Relaxed surfaces of Ba3SbN (P63/mmc)

Miller indices refer to the conventional cell with roughly a = 7.6 Å, c = 6.7 Å. A slab's termination, or an adsorbate's site, needn't be the most stable one. Unless it was free, the lattice is the bulk crystal's, which may come from another functional.

A (10-10) slab (18 Ba, 6 N and 6 Sb atoms), relaxed in r2SCAN+rVV10 with the first 10 atoms held:
30
Lattice="6.6263 0 0 0 7.5289 0 0 0 33.1872" pbc="T T F"
Sb 1.657 0 14.42
Ba 1.657 3.764 14.502
Ba 4.97 1.953 15.548
Ba 4.97 5.576 15.548
N 0 3.764 16.594
N 3.313 3.764 16.594
Ba 1.657 1.953 17.639
Ba 1.657 5.576 17.639
Ba 4.97 3.764 18.685
Sb 4.97 0 18.767
Ba 1.657 0 7.998
Sb 1.657 3.764 8.23
Ba 4.97 1.942 9.045
Ba 4.97 5.587 9.045
N 3.335 0 9.96
N 6.604 0 9.96
Ba 1.657 1.796 11.119
Ba 1.657 5.733 11.119
Ba 4.97 0 12.086
Sb 4.97 3.764 12.241
Sb 1.657 3.764 20.947
Ba 1.657 0 21.101
Ba 4.97 1.796 22.068
Ba 4.97 5.733 22.068
N 0.022 0 23.227
N 3.291 0 23.227
Ba 1.657 1.942 24.142
Ba 1.657 5.587 24.142
Sb 4.97 3.764 24.958
Ba 4.97 0 25.189
